Relaxed surfaces of TaCu3Te4 (P-43m)

Miller indices refer to the conventional cell with roughly a = 5.9 Å. A slab's termination, or an adsorbate's site, needn't be the most stable one. Unless it was free, the lattice is the bulk crystal's, which may come from another functional.

A (110) slab (15 Cu, 5 Ta and 20 Te atoms), relaxed in r2SCAN+rVV10 with the first 12 atoms held:
40
Lattice="5.9026 0 0 0 8.3475 0 0 0 35.9221" pbc="T T F"
Te 1.53 0 15.797
Cu 0 2.087 15.874
Cu 0 6.261 15.874
Te 1.53 4.174 15.951
Ta 0 0 17.961
Cu 2.951 0 17.961
Te 4.373 2.164 17.961
Te 4.373 6.184 17.961
Cu 0 2.087 20.048
Te 1.53 4.174 19.971
Cu 0 6.261 20.048
Te 1.53 0 20.125
Te 1.537 8.33 7.427
Cu 0.141 1.957 7.899
Cu 2.948 0.003 9.607
Te 4.397 6.202 9.553
Ta 5.9 8.332 9.616
Te 4.331 2.206 9.67
Te 1.52 4.186 11.62
Cu 0.017 2.075 11.708
Cu 5.862 6.267 11.682
Te 1.532 8.332 11.78
Te 4.374 2.011 13.789
Cu 2.946 4.174 13.782
Ta 5.901 4.178 13.787
Te 4.369 6.337 13.794
Te 4.374 2.011 22.133
Cu 2.946 4.174 22.14
Ta 5.901 4.178 22.135
Te 4.369 6.337 22.128
Te 1.532 8.332 24.142
Cu 0.017 2.075 24.214
Cu 5.862 6.267 24.24
Te 1.52 4.186 24.302
Cu 2.948 0.003 26.315
Te 4.331 2.206 26.252
Ta 5.9 8.332 26.306
Te 4.397 6.202 26.369
Cu 0.141 1.957 28.023
Te 1.537 8.33 28.495
